Relaxed surfaces of Cs2ZnInBi2 (Ibam)

Miller indices refer to the conventional cell with roughly a = 7.0 Å, b = 17.5 Å, c = 7.3 Å. A slab's termination, or an adsorbate's site, needn't be the most stable one. Unless it was free, the lattice is the bulk crystal's, which may come from another functional.

A (010) slab with Bi2InZn beyond the crystal's formula (Bi16Cs14In8Zn8), relaxed in r2SCAN+rVV10:
46
Lattice="7.3086 0 0 0 14.6376 0 0 0 30.6337" pbc="T T F"
Cs 1.852 3.573 8.139
Cs 1.853 11.066 8.137
Cs 5.49 7.318 8.212
Bi 1.614 0.003 9.506
Bi 5.622 3.623 9.514
Bi 1.717 7.317 9.524
Bi 5.623 11.014 9.512
In 3.687 1.747 10.971
Zn 7.274 1.771 11.036
Zn 0.007 5.447 11.045
In 3.671 5.453 11.039
Zn 0.01 9.188 11.041
In 3.671 9.183 11.034
In 3.688 12.894 10.965
Zn 7.275 12.87 11.031
Bi 5.597 0.002 12.647
Bi 1.716 3.645 12.562
Bi 5.612 7.318 12.561
Bi 1.718 10.993 12.555
Cs 1.844 -0.001 13.905
Cs 5.471 3.652 13.904
Cs 1.848 7.319 13.895
Cs 5.475 10.986 13.877
Cs 1.806 3.659 16.739
Cs 5.491 7.326 16.729
Cs 1.811 10.979 16.729
Cs 5.488 14.63 16.756
Bi 5.366 10.976 17.987
Bi 5.351 3.66 18.072
Bi 1.938 7.334 18.071
Bi 1.936 14.622 18.079
Zn 3.644 1.79 19.593
In 7.292 1.796 19.6
Zn 3.647 5.531 19.588
In 7.291 5.525 19.595
Zn 3.689 9.207 19.598
Zn 3.688 12.745 19.603
In 7.276 9.232 19.663
In 7.275 12.721 19.668
Bi 1.937 3.661 21.109
Bi 5.341 7.355 21.119
Bi 2.04 10.976 21.127
Bi 5.34 14.602 21.122
Cs 5.473 3.66 22.421
Cs 1.802 7.405 22.494
Cs 1.802 14.549 22.496

A (010) slab with Bi2InZn beyond the crystal's formula (Bi8Cs6In4Zn4), relaxed in r2SCAN+rVV10:
22
Lattice="7.3188 0 0 0 7.3086 0 0 0 30.6337" pbc="T T F"
Cs 3.659 1.842 8.061
Bi 0 1.661 9.515
Bi 3.659 5.605 9.513
In 1.78 3.701 10.954
In 5.539 3.701 10.954
Zn 1.8 7.282 11.032
Zn 5.518 7.282 11.032
Bi 3.659 1.764 12.528
Bi 0 5.569 12.632
Cs 0 1.831 13.9
Cs 3.659 5.495 13.872
Cs 3.659 1.823 16.733
Cs 0 5.468 16.762
Bi 3.659 5.394 18.001
Bi 0 1.89 18.105
Zn 1.859 3.68 19.602
Zn 5.46 3.68 19.602
In 1.88 7.262 19.679
In 5.439 7.262 19.679
Bi 3.659 1.994 21.118
Bi 0 5.357 21.12
Cs 0 1.812 22.573

A (010) slab with Bi2In3Zn beyond the crystal's formula (Bi16Cs14In10Zn8), relaxed in r2SCAN+rVV10:
48
Lattice="7.3086 0 0 0 14.6376 0 0 0 30.6337" pbc="T T F"
Cs 1.888 3.544 8.117
Cs 1.886 11.041 8.119
Cs 5.48 7.293 8.183
In 5.717 14.608 9.257
Bi 5.658 3.645 9.517
Bi 1.699 7.292 9.521
Bi 5.656 10.94 9.519
Bi 1.614 14.612 9.523
In 3.657 1.785 11.008
Zn 0.012 5.452 11.029
In 3.666 5.453 11.025
Zn 0.009 9.131 11.031
In 3.665 9.131 11.026
In 3.655 12.801 11.009
Zn 0.042 1.865 11.069
Zn 0.042 12.723 11.07
Bi 1.699 3.657 12.596
Bi 5.621 7.291 12.568
Bi 1.696 10.927 12.597
Bi 5.656 14.613 12.6
Cs 5.457 3.642 13.904
Cs 1.853 7.295 13.905
Cs 5.451 10.951 13.899
Cs 1.884 14.616 13.898
Cs 5.512 0.027 16.735
Cs 1.801 3.683 16.728
Cs 5.506 7.336 16.73
Cs 1.77 11 16.735
Bi 1.958 0.051 18.037
Bi 1.955 7.321 18.037
Bi 5.306 11.003 18.033
Bi 5.342 3.687 18.065
Zn 3.645 1.847 19.603
In 7.298 1.847 19.607
Zn 3.643 5.526 19.604
In 7.297 5.526 19.608
Zn 3.612 9.113 19.565
In 7.306 9.193 19.625
In 0 12.815 19.625
Zn 3.612 12.893 19.564
Bi 5.307 0.038 21.115
Bi 1.955 3.686 21.113
Bi 5.305 7.333 21.117
Bi 2.041 11.004 21.111
In 5.246 11.008 21.376
Cs 5.483 3.686 22.451
Cs 1.766 7.434 22.516
Cs 1.769 14.575 22.515
